Relaxed surfaces of La3CBi (Pnma)

Miller indices refer to the conventional cell with roughly a = 8.8 Å, b = 4.2 Å, c = 15.4 Å. A slab's termination, or an adsorbate's site, needn't be the most stable one. Unless it was free, the lattice is the bulk crystal's, which may come from another functional.

A (011) slab (12 Bi, 12 C and 36 La atoms), relaxed in r2SCAN:
60
Lattice="8.7489 0 0 0 15.9896 0 0 0 27.5161" pbc="T T F"
La 2.179 6.096 7.86
La 2.196 14.091 7.86
La 5.794 0.771 8.809
La 7.33 8.766 8.809
La 0.412 1.906 9.07
Bi 3.668 3.436 9.114
La 3.962 9.901 9.07
Bi 0.706 11.431 9.114
C 3.04 7.693 9.171
C 1.334 15.688 9.171
Bi 8.137 5.655 9.626
Bi 4.986 13.65 9.626
La 4.718 6.621 10.57
La 8.405 14.616 10.57
C 7.209 1.09 10.732
C 5.915 9.085 10.732
La 2.913 0.273 11.015
La 1.461 8.268 11.015
La 6.263 3.28 11.429
La 6.86 11.275 11.429
La 1.864 4.667 11.848
La 2.51 12.662 11.848
C 2.929 6.781 12.602
C 1.446 14.776 12.602
La 7.268 7.667 12.684
La 5.856 15.662 12.684
La 0.193 1.151 13.183
La 4.182 9.146 13.183
Bi 3.684 2.359 13.532
Bi 0.69 10.354 13.532
Bi 8.058 4.506 13.984
Bi 5.065 12.501 13.984
La 4.567 5.714 14.333
La 8.556 13.708 14.333
La 1.481 7.193 14.832
La 2.893 15.188 14.832
C 7.303 0.084 14.914
C 5.82 8.079 14.914
La 6.239 2.198 15.668
La 6.885 10.192 15.668
La 1.889 3.585 16.087
La 2.486 11.58 16.087
La 7.288 6.592 16.501
La 5.836 14.587 16.501
C 2.834 5.775 16.784
C 1.54 13.77 16.784
La 0.344 0.244 16.947
La 4.031 8.239 16.947
Bi 3.763 1.21 17.89
Bi 0.612 9.204 17.89
C 5.709 7.167 18.345
C 7.415 15.162 18.345
Bi 8.043 3.429 18.402
La 4.787 4.959 18.446
Bi 5.08 11.423 18.402
La 8.337 12.954 18.446
La 1.419 6.094 18.707
La 2.955 14.089 18.707
La 6.553 0.769 19.657
La 6.57 8.764 19.657

A (210) slab (16 Bi, 16 C and 48 La atoms), relaxed in r2SCAN:
80
Lattice="12.1983 0 0 0 15.4144 0 0 0 27.3392" pbc="T T F"
Bi 7.767 2.728 7.811
Bi 1.668 4.979 7.811
La 11.04 3.168 8.199
La 4.941 4.539 8.199
La 1.916 1.43 8.719
La 8.015 6.277 8.719
La 5.27 0.328 8.833
La 11.369 7.379 8.833
C 11.696 1.093 9.225
C 5.597 6.614 9.225
La 9.239 0.141 9.463
La 3.14 7.566 9.463
C 9.223 8.34 9.608
C 3.124 14.782 9.608
Bi 1.291 10.399 9.941
Bi 7.391 12.722 9.941
La 6.481 9.067 9.957
La 10.034 10.603 9.953
La 3.934 12.519 9.953
La 0.382 14.055 9.957
Bi 4.711 2.711 10.984
Bi 10.81 4.996 10.984
La 8.053 3.124 11.235
La 1.953 4.583 11.235
La 11.542 1.6 11.781
La 5.443 6.107 11.781
C 8.906 0.889 11.864
C 2.807 6.818 11.864
La 2.716 0.152 12.02
La 8.815 7.556 12.02
La 0.427 7.802 12.303
La 6.526 15.32 12.303
C 6.268 8.569 12.434
C 0.169 14.553 12.434
La 3.708 9.187 12.737
La 9.808 13.934 12.737
La 7.171 10.771 12.991
La 1.072 12.351 12.991
Bi 10.527 10.422 13.202
Bi 4.428 12.699 13.202
Bi 1.847 2.715 14.137
Bi 7.946 4.992 14.137
La 5.203 3.064 14.348
La 11.302 4.644 14.348
La 8.666 1.48 14.603
La 2.566 6.227 14.603
C 6.106 0.861 14.905
C 0.007 6.846 14.905
La 11.947 0.094 15.036
La 5.848 7.613 15.036
La 9.658 7.859 15.319
La 3.559 15.263 15.319
C 3.468 8.596 15.475
C 9.567 14.525 15.475
La 0.832 9.307 15.558
La 6.931 13.814 15.558
La 4.321 10.831 16.104
La 10.421 12.29 16.104
Bi 7.663 10.418 16.356
Bi 1.564 12.703 16.356
La 5.893 1.36 17.382
Bi 11.083 2.692 17.398
La 2.34 2.895 17.386
La 8.44 4.812 17.386
Bi 4.983 5.015 17.398
La 11.992 6.348 17.382
C 3.151 0.633 17.731
C 9.25 7.075 17.731
La 3.135 7.848 17.876
La 9.234 15.273 17.876
C 0.678 8.8 18.114
C 6.777 14.321 18.114
La 7.104 8.035 18.506
La 1.005 15.086 18.506
La 10.458 9.137 18.621
La 4.359 13.984 18.621
La 1.334 10.875 19.14
La 7.433 12.246 19.14
Bi 4.607 10.436 19.528
Bi 10.706 12.686 19.528

A (103) slab (12 Bi, 12 C and 36 La atoms), relaxed in r2SCAN:
60
Lattice="4.2502 0 0 0 30.4382 0 0 0 27.4289" pbc="T T F"
La 1.063 12.627 7.729
La 1.063 18.981 7.85
La 3.188 15.842 7.863
La 1.063 28.056 7.865
C 3.188 29.626 8.163
La 1.063 0.901 8.281
C 3.188 13.478 8.824
La 1.063 23.631 8.917
Bi 1.063 4.406 9.094
Bi 1.063 9.543 9.148
C 1.063 16.959 9.094
Bi 3.188 21.139 9.374
La 3.188 6.987 9.616
Bi 3.188 26.029 9.741
La 3.188 11.647 10.596
La 1.063 14.773 10.583
La 3.188 17.771 10.703
La 3.188 29.433 10.663
C 1.063 0.629 10.767
La 3.188 2.528 10.835
La 1.063 20.564 12.073
C 3.188 6.942 12.16
La 3.188 23.464 12.312
La 1.063 5.214 12.384
La 1.063 26.558 12.421
La 1.063 8.571 12.481
Bi 1.063 12.153 13.197
La 1.063 0.721 13.296
Bi 1.063 17.157 13.286
C 3.188 21.152 13.571
C 1.063 24.636 13.858
La 3.188 14.629 14.133
Bi 3.188 28.631 14.143
Bi 3.188 3.197 14.232
La 3.188 6.779 14.948
La 3.188 10.136 15.045
La 3.188 19.23 15.008
La 1.063 22.324 15.117
C 1.063 8.408 15.269
La 3.188 25.224 15.356
La 1.063 12.822 16.594
C 3.188 14.721 16.662
La 1.063 28.018 16.725
La 3.188 0.577 16.846
La 1.063 3.703 16.833
La 1.063 16.355 16.766
Bi 1.063 19.76 17.688
La 1.063 8.363 17.813
Bi 1.063 24.649 18.054
Bi 3.188 5.807 18.28
Bi 3.188 10.944 18.335
C 3.188 28.829 18.334
La 3.188 22.157 18.512
C 1.063 1.872 18.605
La 3.188 14.449 19.148
C 1.063 16.162 19.266
La 3.188 17.733 19.564
La 3.188 26.807 19.579
La 1.063 29.946 19.566
La 3.188 2.724 19.7

A (101) slab (8 Bi, 8 C and 24 La atoms), relaxed in r2SCAN:
40
Lattice="4.2502 0 0 0 17.7242 0 0 0 30.6443" pbc="T T F"
La 3.188 5.996 7.893
Bi 1.063 8.406 8.604
La 1.063 11.766 8.756
La 1.063 3.01 8.965
Bi 3.188 0.524 9.813
C 3.188 4.556 9.825
C 3.188 12.032 10.102
La 3.188 14.664 10.466
La 3.188 9.579 10.877
La 1.063 5.858 11.006
La 3.188 3.073 12.131
C 1.063 14.875 12.085
La 1.063 17.366 12.203
La 1.063 12.319 12.287
C 1.063 4.413 13.26
Bi 1.063 8.612 13.367
La 3.188 5.957 13.949
La 3.188 14.706 13.961
Bi 3.188 0.482 14.724
La 1.063 3.074 15.32
La 3.188 10.331 15.324
Bi 1.063 12.923 15.92
La 1.063 7.449 16.695
La 1.063 16.424 16.683
Bi 3.188 4.793 17.277
C 3.188 8.992 17.384
La 3.188 1.087 18.357
La 3.188 13.764 18.441
La 1.063 10.333 18.513
C 3.188 16.255 18.559
La 3.188 7.548 19.638
La 1.063 3.827 19.767
La 1.063 16.466 20.178
C 1.063 1.374 20.542
C 1.063 8.849 20.819
Bi 1.063 12.882 20.831
La 3.188 10.396 21.68
La 3.188 1.64 21.888
Bi 3.188 4.999 22.04
La 1.063 7.41 22.751

A (311) slab (20 Bi, 20 C and 60 La atoms), relaxed in r2SCAN:
100
Lattice="15.4635 0 0 3.5045 15.6008 0 0 0 29.1041" pbc="T T F"
Bi 3.391 4.316 7.975
La 15.846 5.687 8.119
La 6.45 4.271 9.005
La 3.198 7.477 9.242
La 13.683 8.397 9.229
La 4.228 1.246 9.284
Bi 9.236 6.155 9.328
C 16.147 7.696 9.39
La 9.085 2.361 9.578
C 6.639 1.895 9.672
Bi 12.363 11.306 10.124
La 10.921 14.927 10.178
Bi 15.095 3.431 10.337
La 12.333 5.344 10.313
La 6.547 8.423 10.293
C 10.08 0.279 10.392
La 12.411 1.074 10.421
La 16.846 10.031 10.637
C 4.269 9.262 10.685
La 14.538 13.592 10.746
La 2.845 3.955 11.338
C 12.921 7.449 11.423
Bi 17.87 13.564 11.414
La 10.455 8.479 11.469
La 4.986 11.436 11.499
La 0.963 0.664 11.581
C 3.432 1.525 11.627
La 15.602 6.8 11.779
Bi 5.665 5.71 11.885
La 6.132 2.11 12.187
Bi 8.306 11.046 12.19
La 7.73 14.637 12.399
La 8.918 5.129 12.617
C 10.308 15.155 12.554
La 9.37 0.626 12.824
Bi 11.65 3.177 12.78
La 3.405 8.115 12.807
La 13.73 9.716 12.834
C 16.282 9.139 12.882
La 11.096 12.848 13.031
La 14.883 3.429 13.736
C 9.664 7.27 13.681
La 13.095 0.187 13.913
La 12.221 6.551 13.949
La 7.179 8.191 13.89
La 17.049 11.18 14.004
Bi 14.334 13.141 14.004
C 15.667 1.123 14.051
Bi 2.159 5.301 14.384
La 2.727 1.736 14.459
La 4.282 14.236 14.645
Bi 4.85 10.671 14.72
Bi 8.139 2.83 15.1
La 5.424 4.792 15.1
C 6.806 14.849 15.053
La 5.873 0.183 15.191
La 15.294 7.78 15.214
La 10.252 9.42 15.155
C 12.808 8.702 15.423
La 7.589 12.542 15.368
La 11.377 3.124 16.073
C 6.191 6.832 16.222
La 8.743 6.256 16.27
La 3.604 7.856 16.297
Bi 10.823 12.794 16.325
La 13.103 15.346 16.28
La 13.554 10.842 16.487
C 12.165 0.816 16.55
La 14.743 1.334 16.705
Bi 14.167 4.926 16.915
La 16.34 13.861 16.917
Bi 16.807 10.261 17.219
La 6.87 9.172 17.325
C 3.577 14.447 17.477
La 6.046 15.308 17.523
La 2.023 4.535 17.606
La 12.017 7.492 17.635
Bi 4.602 2.407 17.69
C 9.552 8.523 17.681
La 4.164 12.017 17.766
La 7.934 2.379 18.358
C 2.741 6.71 18.419
La 5.627 5.94 18.467
C 8.888 0.092 18.712
La 10.061 14.898 18.683
La 15.925 7.548 18.811
La 10.14 10.627 18.792
Bi 7.377 12.54 18.767
La 11.551 1.045 18.926
Bi 10.11 4.665 18.98
C 15.833 14.077 19.432
La 13.387 13.611 19.527
C 6.326 8.275 19.714
Bi 13.237 9.817 19.776
La 18.245 14.726 19.82
La 8.79 7.574 19.875
La 3.811 8.495 19.862
La 16.023 11.7 20.099
La 6.627 10.284 20.985
Bi 3.618 11.655 21.129

A (102) slab (8 Bi, 8 C and 24 La atoms), relaxed in r2SCAN:
40
Lattice="4.2502 0 0 0 23.3189 0 0 0 26.3322" pbc="T T F"
Bi 1.063 6.112 8.176
La 1.063 14.354 8.266
La 3.188 0.412 8.49
La 3.188 3.646 8.952
La 3.188 17.507 8.978
C 1.063 1.757 9.057
La 3.188 8.547 9.069
Bi 1.063 11.146 9.124
C 3.188 15.027 9.478
La 1.063 20.572 9.664
C 1.063 18.281 10.364
La 3.188 12.95 10.967
La 1.063 6.238 11.407
La 1.063 15.931 11.443
La 1.063 1.553 11.452
C 3.188 8.027 11.579
Bi 3.188 22.277 11.663
La 1.063 9.544 12.168
La 3.188 18.787 12.209
Bi 3.188 3.876 12.626
Bi 1.063 12.878 13.706
La 1.063 21.286 14.123
La 3.188 7.21 14.164
Bi 1.063 17.796 14.67
C 1.063 8.727 14.754
La 3.188 0.823 14.889
La 3.188 10.516 14.925
La 3.188 15.201 14.88
La 1.063 3.804 15.365
C 3.188 21.792 15.968
La 3.188 19.501 16.668
C 1.063 1.727 16.854
Bi 3.188 5.608 17.208
La 1.063 8.207 17.263
C 3.188 14.997 17.275
La 1.063 13.108 17.38
La 1.063 22.566 17.354
La 1.063 16.342 17.842
La 3.188 2.4 18.066
Bi 3.188 10.642 18.156

A (112) slab (16 Bi, 16 C and 48 La atoms), relaxed in r2SCAN:
80
Lattice="9.7266 0 0 3.7144 17.2065 0 0 0 29.1251" pbc="T T F"
La 4.036 5.949 8.006
La 7.113 7.664 8.328
La 10.118 9.441 8.25
La 3.746 16.638 8.26
Bi 10.483 6.222 8.61
La 8.268 3.55 8.965
C 8.687 1.251 9.239
Bi 4.915 3.046 9.268
Bi 8.753 14.341 9.304
La 6.463 0.097 9.436
C 4.984 7.419 9.545
C 8.289 9.358 9.706
Bi 2.983 11.367 9.841
La 5.568 13.542 9.905
La 6.707 17.114 9.892
C 4.523 15.727 10.435
La 2.762 7.943 10.905
La 9.373 11.323 10.868
La 5.908 9.476 10.993
La 2.19 4.231 11.204
La 11.831 14.582 11.259
La 8.808 7.498 11.447
La 9.376 0.81 11.522
La 5.531 5.83 11.49
C 10.712 16.996 11.977
Bi 8.661 4.205 12.21
La 6.031 2.003 12.405
La 8.487 15.619 12.58
C 3.097 5.914 12.721
Bi 6.901 12.545 12.767
Bi 2.835 1.3 12.932
C 6.533 7.82 12.969
La 4.858 15.402 13.185
La 3.633 11.831 13.251
Bi 10.841 9.61 13.433
C 12.322 13.987 13.82
La 10.655 6.244 14.309
La 4.211 7.83 14.324
La 7.564 9.572 14.303
La 11.297 16.367 14.499
La 10.013 12.95 14.626
La 10.032 2.539 14.822
La 3.659 4.28 14.802
La 6.941 5.867 14.816
C 8.989 15.33 15.305
Bi 6.755 2.5 15.692
La 4.237 0.279 15.874
La 6.726 13.915 15.94
C 1.337 4.29 16.156
Bi 5.035 10.81 16.193
C 4.772 6.196 16.404
Bi 4.683 16.772 16.358
La 3.097 13.697 16.545
La 11.565 10.107 16.72
Bi 8.935 7.905 16.915
C 10.598 12.321 17.148
La 2.338 6.28 17.635
La 8.22 11.3 17.603
La 8.788 4.612 17.678
La 5.679 7.879 17.921
La 9.479 14.734 17.867
La 1.961 2.634 18.132
La 5.107 4.167 18.221
La 8.223 0.787 18.257
C 7.061 13.589 18.69
La 4.877 12.202 19.233
La 6.016 15.775 19.221
Bi 4.887 0.743 19.284
C 9.307 2.752 19.419
C 2.885 4.691 19.581
La 11.133 12.014 19.69
Bi 12.557 14.976 19.821
Bi 2.954 9.064 19.857
C 8.909 10.859 19.887
La 9.328 8.56 20.16
Bi 7.113 5.888 20.515
La 10.483 4.446 20.797
La 7.479 2.669 20.875
La 7.838 12.678 20.865
La 3.834 6.161 21.119

A (113) slab (16 Bi, 16 C and 48 La atoms), relaxed in r2SCAN:
80
Lattice="9.7266 0 0 -4.155 19.213 0 0 0 28.3176" pbc="T T F"
La 5.541 18.744 8.303
Bi 0.822 16.515 8.912
Bi 4.934 13.373 8.984
La 3.921 6.178 9.151
C 0.151 11.527 9.32
La -2.28 15.493 9.366
La 4.41 9.751 9.52
La 6.428 0.112 9.596
C 8.714 1.18 9.596
La 0.674 9.289 9.706
La 8.277 3.49 9.759
La -2.083 11.437 9.795
La 1.561 13.233 9.782
Bi 0.733 5.97 9.889
La 7.198 7.57 9.876
Bi 4.931 3.104 9.961
La -1.241 19.063 9.985
C -3.359 17.527 10.3
C 4.841 7.602 10.867
La 3.936 16.277 10.879
C -1.409 9.252 11.449
La 9.355 0.37 11.769
La 2.199 3.826 12.044
Bi -0.937 14.057 12.033
C 2.811 18.527 12.03
Bi 2.944 11.024 12.155
La 2.682 7.545 12.406
La 5.505 13.214 12.374
La 0.59 17.123 12.373
La 5.526 5.514 12.559
La 6.017 1.443 12.841
La 5.989 9.119 12.831
La -0.987 7.015 12.863
La -0.304 10.846 12.911
La -3.017 16.754 12.934
Bi 8.671 3.593 13.079
Bi 2.798 0.658 13.243
C 4.456 15.243 13.279
C 3.096 5.293 13.805
La 2.162 14.1 13.925
La 3.41 17.48 14.392
C 6.631 7.074 14.513
C 1.116 16.337 15.039
Bi 6.929 11.709 15.074
Bi 1.055 8.774 15.239
La 0.304 1.521 15.406
La -1.138 14.825 15.383
La 3.738 3.247 15.486
La 0.987 5.351 15.455
La 3.709 10.924 15.477
La 4.201 6.853 15.759
La 7.045 4.821 15.912
La 4.982 14.457 15.944
La 0.066 18.366 15.944
Bi 6.783 1.343 16.162
La 7.527 8.541 16.273
C 2.761 13.052 16.288
Bi -3.218 17.523 16.284
La 0.372 11.997 16.549
C 1.409 3.115 16.869
La 1.635 15.303 17.438
C 4.886 4.765 17.451
C -0.796 14.053 18.017
La 6.812 12.516 18.333
La 2.528 4.797 18.442
Bi -0.733 6.397 18.429
Bi 4.796 9.263 18.357
La 2.083 0.93 18.522
La 4.01 18.347 18.536
La 9.052 3.078 18.611
La 1.449 8.877 18.558
C 1.013 11.187 18.722
La 3.299 12.255 18.722
La 5.317 2.616 18.798
C -0.151 0.84 18.997
La -1.875 16.086 18.952
La 5.806 6.189 19.167
Bi 0.638 18.207 19.334
Bi 4.749 15.065 19.405
La 0.03 12.836 20.015

A (310) slab (20 Bi, 20 C and 60 La atoms), relaxed in r2SCAN:
100
Lattice="15.4144 0 0 0 15.4635 0 0 0 29.3956" pbc="T T F"
La 3.204 0.689 8.146
Bi 4.385 13.076 8.119
La 1.058 13.322 8.51
La 0.332 2.729 8.911
C 1.03 0.218 9.144
La 4.46 10.039 9.208
Bi 2.603 7.261 9.265
La 7.371 12.315 9.842
La 0.355 9.98 9.957
C 14.832 12.397 10.037
La 13.89 15.15 9.971
La 6.345 7.377 10.102
C 6.721 9.839 10.164
La 3.202 4.126 10.291
Bi 10.375 13.676 10.412
Bi 5.151 1.373 10.615
La 12.658 11.43 10.632
La 7.513 4.036 11.037
La 9.16 9.108 11.049
La 0.077 6.091 11.129
C 0.946 3.584 11.165
C 8.358 6.332 11.187
Bi 12.774 8.082 11.292
La 4.432 13.633 11.512
La 1.582 0.935 11.566
La 10.622 5.541 11.755
Bi 2.72 10.788 11.96
La 7.766 0.024 12.147
La 13.98 2.78 12.158
C 6.737 13.076 12.192
C 14.53 0.162 12.278
La 0.155 13.067 12.337
Bi 10.385 2.22 12.525
La 3.161 7.562 12.677
La 6.154 10.36 12.657
Bi 5.056 4.827 13.016
La 12.301 14.895 13.107
La 9.185 12.255 13.298
C 8.618 9.7 13.431
C 0.897 6.803 13.462
La 7.57 7.123 13.495
La 15.336 9.334 13.474
La 1.56 4.258 13.786
Bi 12.764 11.648 13.925
La 4.648 1.587 13.967
La 10.812 8.92 14.164
Bi 2.676 14.326 14.341
La 13.942 6.24 14.495
C 6.893 0.817 14.582
La 7.803 3.377 14.607
La 0.096 1.157 14.789
C 14.6 3.717 14.814
La 6.235 13.758 14.901
Bi 10.383 5.672 15.055
La 3.105 11.078 15.231
La 12.355 2.947 15.428
Bi 5.057 8.35 15.47
La 9.268 0.276 15.609
La 7.629 10.664 15.922
La 15.277 12.875 15.9
C 8.604 13.194 15.934
C 0.911 10.298 15.964
La 1.478 7.743 16.097
La 4.594 5.102 16.289
Bi 12.763 15.17 16.379
La 13.861 9.637 16.739
La 10.868 12.436 16.719
Bi 2.678 2.314 16.871
C 6.822 4.373 17.117
La 7.862 6.931 17.059
La 6.273 1.754 17.238
La 0.059 4.51 17.248
C 14.444 6.921 17.203
Bi 10.427 9.209 17.436
La 2.914 14.457 17.641
La 9.289 3.599 17.829
La 12.139 6.365 17.884
Bi 5.067 11.916 18.103
C 8.653 0.95 18.23
C 0.651 13.666 18.209
La 1.453 10.89 18.347
La 7.785 13.906 18.267
La 15.22 0.499 18.359
Bi 12.858 3.162 18.781
La 4.951 8.567 18.764
Bi 2.668 6.321 18.984
La 10.91 0.408 19.105
C 14.429 10.158 19.231
La 14.053 12.621 19.294
La 6.182 4.847 19.424
C 7.125 7.6 19.358
La 8.062 10.017 19.439
La 15.078 7.683 19.553
Bi 10.31 12.737 20.131
La 12.168 9.959 20.188
C 8.738 4.316 20.251
La 8.039 1.805 20.484
La 8.765 6.675 20.885
La 10.911 3.845 21.25
Bi 12.092 6.922 21.277

A (211) slab (16 Bi, 16 C and 48 La atoms), relaxed in r2SCAN with the first 27 atoms held:
80
Lattice="12.1983 0 0 2.9617 15.7129 0 0 0 28.4141" pbc="T T F"
La 9.944 13.396 11.926
La 11.426 7.088 12.146
Bi 13.293 13.782 12.3
C 8.85 7.578 12.713
La 2.572 8.461 12.71
La 6.313 8.435 13.39
C 12.234 9.318 13.388
Bi 7.79 3.114 13.801
La 9.658 9.808 13.954
La 5.709 0.413 14.226
La 2.365 1.898 14.227
La 11.14 3.5 14.174
Bi 1.691 5.534 14.279
La 5.04 5.035 14.477
C 6.134 15.076 14.526
C 11.987 1.228 14.564
La 13.081 11.27 14.613
Bi 4.232 10.77 14.811
La 9.451 0.178 14.865
La 6.982 12.804 14.917
La 3.559 14.407 14.863
La 8.464 6.496 15.137
Bi 10.331 13.191 15.29
C 5.888 6.987 15.703
La 11.808 7.869 15.7
La 3.352 7.843 16.381
C 9.272 8.726 16.378
Bi 1.627 4.502 7.754
La 4.906 4.813 8.247
Bi 7.691 6.753 8.234
La 7.968 2.972 8.31
La 11.201 1.656 8.416
La 10.966 6.109 8.456
C 8.902 0.735 8.897
La 2.967 1.6 8.928
C 5.643 2.566 8.867
Bi 10.548 12.087 8.883
La 1.892 7.928 9.041
La 12.988 14.175 8.98
La 9.32 15.571 8.98
Bi 4.165 14.525 9.09
C 11.822 7.907 9.836
La 5.266 8.986 9.794
La 9.246 9.08 10.205
C 3.02 9.66 10.498
Bi 10.686 3.773 10.815
La 12.524 10.393 11.005
La 1.836 4.168 11.187
Bi 4.595 6.12 11.262
La 8.703 1.021 11.389
C 2.681 1.866 11.445
La 5.279 2.513 11.368
La 3.797 11.847 11.418
La 7.965 5.667 11.484
C 9.131 15.669 11.462
Bi 7.191 11.348 11.726
La 0.263 0.784 11.781
La 6.509 15 11.789
La 6.668 9.267 16.782
Bi 4.871 2.46 17.043
La 11.763 1.346 17.101
La 8.299 2.831 17.148
La 5.869 15.434 17.148
C 9.059 0.494 17.361
La 2.197 4.507 17.44
C 3.364 14.448 17.384
Bi 11.002 4.839 17.538
La 10.094 10.645 17.678
La 13.184 13.975 17.783
La 9.813 15.253 17.75
La 4.063 12.185 17.946
La 5.703 5.889 17.967
Bi 13.454 10.214 17.96
Bi 7.34 12.657 18.414
C 2.993 6.549 18.571
La 8.985 7.398 18.572
La 13.043 7.261 19.248
C 6.528 8.146 19.163
La 4.172 8.44 19.754
La 7.27 9.981 20.37

A (212) slab (16 Bi, 16 C and 48 La atoms), relaxed in r2SCAN:
80
Lattice="12.1983 0 0 5.9235 16.5762 0 0 0 28.2371" pbc="T T F"
La 13.853 8.619 8.048
La 4.795 9.968 9.036
Bi 13.546 14.272 9.306
Bi 13.713 5.699 9.548
La 7.971 11.064 9.479
La 11.245 2.957 9.744
C 14.616 10.064 9.667
La 15.969 16.29 9.692
Bi 1.218 0.023 9.916
La 7.96 4.237 9.902
La 6.371 1.038 10.03
C 8.913 1.933 10.097
La 4.805 5.99 10.181
La 12.167 11.037 10.161
La 2.988 2.753 10.271
Bi 7.552 7.948 10.271
C 5.658 3.696 10.374
La 10.962 7.608 10.498
C 5.955 11.57 10.603
La 15.448 12.174 11.179
La 6.798 13.608 11.736
La 14.346 8.693 11.806
Bi 10.147 13.15 11.902
C 11.714 9.288 12.1
Bi 10.709 4.697 12.414
C 6.272 0.696 12.497
La 5.526 9.895 12.525
La 12.943 14.915 12.53
La 8.74 1.828 12.567
La 3.581 0.042 12.683
C 2.705 2.587 12.799
La 9.267 9.985 12.795
Bi 16.309 15.265 12.843
La 12.468 1.566 12.871
La 5.324 3.235 12.852
La 1.881 4.898 12.968
La 7.986 6.386 13.353
C 15.235 10.696 13.385
Bi 4.655 6.711 13.466
La 12.623 11.129 13.893
La 11.423 7.69 14.344
Bi 7.192 12.108 14.771
C 8.81 8.123 14.852
La 16.06 12.433 14.884
La 9.966 13.921 15.269
La 5.654 0.676 15.366
Bi 7.737 3.554 15.394
La 14.779 8.834 15.443
La 6.523 15.584 15.385
C 9.142 16.231 15.438
La 2.342 2.201 15.554
La 9.382 0.414 15.67
C 11.85 1.547 15.74
La 11.102 3.904 15.707
La 6.321 8.923 15.712
Bi 13.337 14.121 15.823
C 12.331 9.53 16.137
Bi 13.899 5.668 16.335
La 9.699 10.125 16.431
La 5.049 5.21 16.501
La 8.597 6.645 17.058
C 5.892 7.248 17.634
La 13.084 11.211 17.739
C 6.189 15.123 17.863
Bi 4.295 10.87 17.966
La 8.859 16.066 17.966
C 9.209 0.309 18.14
La 11.878 7.781 18.076
La 7.042 12.828 18.056
La 11.751 1.204 18.207
Bi 4.705 2.219 18.321
La 16.085 14.581 18.335
La 8.076 2.528 18.545
La 12.801 15.862 18.493
C 9.429 8.755 18.57
Bi 10.332 13.12 18.689
La 3.876 7.755 18.758
Bi 10.499 4.546 18.931
La 7.052 8.851 19.201
La 10.192 10.199 20.189

A (001) slab (4 Bi, 4 C and 12 La atoms), relaxed in r2SCAN:
20
Lattice="4.2502 0 0 0 8.7489 0 0 0 29.49" pbc="T T F"
La 1.063 2.551 7.861
Bi 3.188 4.972 8.488
La 3.188 8.465 9.359
C 1.063 1.285 9.9
La 1.063 5.944 10.882
La 3.188 2.695 10.986
C 3.188 7.568 11.767
La 1.063 0.245 12.377
Bi 1.063 3.698 13.529
La 3.188 6.323 13.94
La 3.188 1.948 15.55
Bi 1.063 8.072 15.961
La 1.063 4.619 17.113
C 3.188 3.193 17.723
La 3.188 7.069 18.504
La 1.063 1.57 18.608
C 1.063 5.659 19.59
La 3.188 4.09 20.131
Bi 3.188 0.598 21.002
La 1.063 6.926 21.629
